Relaxed structures from a DFT study of gaseous SnMe(NMe2)3; name: tris(dimethylamido)(methyl)tin

They can include metastable forms and fragments. An ion may have rearranged or come apart. Learned potentials proposed many of the starting structures.

The neutral form of SnMe(NMe2)3 (7 C, 21 H, 3 N and 1 Sn atoms, singlet), relaxed in ωB97X-D3(BJ):
32
pbc="F F F"
Sn -0.538 -0.178 0.099
C -2.569 -0.794 0.094
H -2.986 -0.775 -0.923
H -3.162 -0.122 0.73
H -2.647 -1.817 0.488
C 1.977 -1.258 -1.09
N 0.554 -1.502 -0.961
C -0.023 -2.127 -2.132
H 2.231 -0.608 -1.953
H 2.365 -0.776 -0.178
H 2.527 -2.21 -1.224
H -1.101 -2.301 -1.988
H 0.444 -3.114 -2.32
H 0.103 -1.527 -3.058
C 0.878 2.361 -0.579
N -0.433 1.746 -0.5
C -1.348 2.23 -1.511
H 1.536 1.955 0.206
H 0.807 3.455 -0.423
H 1.376 2.2 -1.558
H -2.332 1.743 -1.41
H -1.512 3.319 -1.404
H -0.989 2.056 -2.549
C 0.874 -1.362 2.463
N 0.459 -0.122 1.841
C 0.18 0.937 2.788
H 1.057 -2.131 1.697
H 1.816 -1.22 3.029
H 0.123 -1.761 3.178
H -0.145 1.846 2.26
H -0.611 0.665 3.521
H 1.087 1.192 3.37

The cation of SnMe(NMe2)3 (7 C, 21 H, 3 N and 1 Sn atoms, charge +1, doublet), relaxed in ωB97X-D3(BJ):
32
pbc="F F F"
Sn -0.635 -0.367 0.024
C -2.72 -0.344 -0.251
H -2.955 -0.096 -1.295
H -3.193 0.386 0.419
H -3.121 -1.343 -0.027
C 0.432 -1.329 -2.559
N 0.657 -1.344 -1.119
C 1.239 -2.593 -0.635
H -0.256 -2.125 -2.901
H 0.014 -0.359 -2.88
H 1.389 -1.464 -3.092
H 1.344 -2.574 0.46
H 2.246 -2.728 -1.066
H 0.634 -3.478 -0.908
C 1.342 1.887 -1.009
N -0.047 1.624 -0.741
C -0.934 2.756 -0.761
H 1.799 2.301 -0.088
H 1.458 2.639 -1.806
H 1.856 0.95 -1.261
H -1.949 2.469 -0.46
H -0.553 3.55 -0.093
H -0.96 3.181 -1.782
C 1.453 -0.241 2.173
N 0.033 -0.268 1.866
C -0.844 -0.123 3.017
H 2.055 -0.357 1.258
H 1.743 0.711 2.656
H 1.728 -1.061 2.861
H -1.902 -0.158 2.714
H -0.68 -0.939 3.744
H -0.672 0.835 3.541

The anion of SnMe(NMe2)3 (7 C, 21 H, 3 N and 1 Sn atoms, charge -1, doublet), relaxed in ωB97X-D3(BJ):
32
pbc="F F F"
Sn -0.113 0.086 -0.522
C -2.139 -0.722 -0.452
H -2.173 -1.518 0.31
H -2.439 -1.157 -1.42
H -2.858 0.065 -0.174
C 1.092 -1.847 -2.608
N 0.961 -1.705 -1.184
C 0.486 -2.925 -0.58
H 0.149 -2.161 -3.125
H 1.404 -0.89 -3.061
H 1.857 -2.612 -2.878
H 0.335 -2.775 0.501
H 1.219 -3.757 -0.708
H -0.479 -3.293 -1.007
C 0.382 2.975 0.413
N -0.718 2.137 0.005
C -1.521 2.797 -0.992
H 1.041 2.425 1.105
H 0.024 3.886 0.942
H 1.016 3.332 -0.435
H -2.321 2.125 -1.351
H -2.015 3.706 -0.581
H -0.946 3.131 -1.89
C 1.892 -0.547 1.721
N 0.51 -0.296 1.423
C -0.216 0.241 2.539
H 2.396 -0.963 0.834
H 2.452 0.367 2.041
H 2.007 -1.284 2.55
H -1.262 0.443 2.26
H -0.22 -0.467 3.401
H 0.201 1.202 2.926
